Relaxed surfaces of InBiAl3Sb4Ga (R3m)

Miller indices refer to the conventional cell with roughly a = 4.4 Å, c = 53.5 Å. A slab's termination, or an adsorbate's site, needn't be the most stable one. Unless it was free, the lattice is the bulk crystal's, which may come from another functional.

A (11-20) slab (15 Al, 5 Bi, 5 Ga, 5 In and 20 Sb atoms), relaxed in r2SCAN+rVV10:
50
Lattice="7.6579 0 0 2.5526 18.0863 0 0 0 23.3026" pbc="T T F"
Sb 5.234 17.022 6.719
Bi 7.745 2.988 6.827
Sb 7.717 13.537 7.048
Sb 5.148 6.551 7.105
Sb 2.601 10.024 7.072
In 0.315 0.183 7.547
Al 5.385 3.991 7.747
Al 5.387 14.588 7.749
Ga 2.82 7.534 7.866
Al 7.945 11.041 7.862
In 6.227 17.917 9.237
Al 1.078 3.696 9.31
Bi 3.654 2.741 9.403
Ga 6.253 7.226 9.447
Al 3.709 10.775 9.401
Al 8.82 14.3 9.373
Sb 8.854 16.966 9.357
Sb 1.132 6.367 9.505
Sb 6.247 9.889 9.509
Sb 3.721 13.459 9.471
Bi 7.555 2.816 11.651
Al 4.948 3.667 11.651
Sb 4.993 6.36 11.651
Ga 2.464 7.261 11.651
Sb 2.474 9.937 11.651
Al 7.576 10.809 11.651
Sb 7.6 13.499 11.651
Al 5.029 14.331 11.651
Sb 5.05 16.998 11.651
In 10.087 18.002 11.651
Sb 1.132 6.367 13.797
Sb 6.247 9.889 13.793
Sb 3.721 13.459 13.831
Bi 3.654 2.741 13.899
Ga 6.253 7.226 13.855
Al 3.709 10.775 13.902
Al 8.82 14.3 13.93
Sb 8.854 16.966 13.945
Al 1.078 3.696 13.993
In 6.227 17.917 14.065
Ga 2.82 7.534 15.437
Al 7.945 11.041 15.441
Al 5.385 3.991 15.556
Al 5.387 14.588 15.554
In 0.315 0.183 15.756
Sb 5.148 6.551 16.197
Sb 2.601 10.024 16.23
Sb 7.717 13.537 16.254
Bi 7.745 2.988 16.476
Sb 5.234 17.022 16.583

A (0 1 -1 20) slab (15 Al, 5 Bi, 5 Ga, 5 In and 20 Sb atoms), relaxed in r2SCAN+rVV10 with the first 10 atoms held:
50
Lattice="4.4213 0 0 0 31.2842 0 0 0 23.6094" pbc="T T F"
Sb 0 7.852 11.745
Al 2.211 9.387 11.704
Sb 0 14.046 11.657
Sb 0 1.649 11.821
Al 2.211 3.182 11.777
In 2.211 15.703 11.788
Bi 0 20.494 11.926
Sb 0 26.742 11.915
Ga 2.211 28.275 11.87
Al 2.211 22.076 11.952
Sb 0 20.306 6.822
Bi 0 26.556 7.138
Sb 0 7.638 7.203
Sb 0 13.923 7.152
Sb 0 1.388 7.305
In 2.211 21.704 7.746
Al 2.211 15.188 7.919
Ga 2.211 2.668 8.018
Al 2.211 8.898 7.959
Al 2.211 27.876 8.005
Al 0 12.533 9.436
In 0 19.033 9.366
Al 0 6.296 9.528
Sb 2.211 17.312 9.461
Sb 2.211 4.76 9.606
Sb 2.211 11.002 9.553
Al 0 25.341 9.623
Ga 0 0.102 9.652
Sb 2.211 29.865 9.73
Bi 2.211 23.729 9.764
Sb 2.211 4.796 13.896
Sb 2.211 10.872 13.915
Al 0 6.325 14.001
Sb 2.211 29.918 13.996
Al 0 0.165 14.071
In 0 12.587 14.079
Sb 2.211 23.73 14.071
Ga 0 25.251 14.149
Bi 2.211 17.357 14.174
Al 0 18.975 14.229
Al 2.211 2.771 15.588
In 2.211 8.771 15.728
Ga 2.211 21.679 15.698
Al 2.211 27.878 15.662
Al 2.211 15.222 15.844
Sb 0 1.532 16.384
Sb 0 26.619 16.439
Sb 0 7.301 16.506
Sb 0 20.433 16.477
Bi 0 13.889 16.692

A (11-23) slab (15 Al, 5 Bi, 5 Ga, 5 In and 20 Sb atoms), relaxed in r2SCAN+rVV10 with the first 20 atoms held:
50
Lattice="7.6579 0 0 -1.2763 18.2209 0 0 0 25.3024" pbc="T T F"
Sb 6.382 9.642 10.636
Al 3.829 10.486 10.739
Sb 3.829 13.14 11.064
Al 1.276 13.988 11.167
Sb 1.276 16.624 11.489
In 6.382 17.68 11.619
Bi 0 2.321 11.968
Al 5.105 3.25 12.082
Sb 5.105 5.897 12.405
Ga 2.553 6.741 12.509
Sb 2.553 9.374 12.83
Al 0 10.218 12.934
Sb 0 12.872 13.258
Al 5.105 13.72 13.362
Sb 5.105 16.356 13.684
In 2.553 17.412 13.813
Bi 3.829 2.053 14.163
Al 1.276 2.982 14.276
Sb 1.276 5.629 14.6
Ga 6.382 6.472 14.703
Bi 0.284 3.051 7.229
Sb 5.281 6.551 7.899
In 0.943 0.282 8.013
Al 5.563 3.929 8.244
Sb 2.761 10.012 8.31
Sb 0.255 13.567 8.696
Ga 2.949 7.432 8.784
Sb 5.084 16.968 9.032
Al 0.456 10.972 9.173
In 2.316 17.872 9.168
Al 5.555 14.4 9.505
Bi 3.836 2.522 9.768
Al 1.253 3.492 9.776
Sb 1.238 6.112 10.281
Ga 6.366 6.996 10.305
Sb 6.329 9.116 14.972
Al 3.772 9.919 15.154
Sb 3.687 12.562 15.314
Al 1.207 13.586 15.57
Al 5.537 3.097 16.006
Sb 1.531 16.183 16.167
In 6.122 17.301 16.204
Ga 2.916 6.661 16.372
Bi 0.252 1.946 16.675
Al 0.282 10.221 16.753
Sb 5.252 5.564 16.954
Al 5.229 13.729 17.086
Sb 2.611 9.058 17.415
Sb -0.052 12.654 17.78
Sb 4.027 16.005 17.859
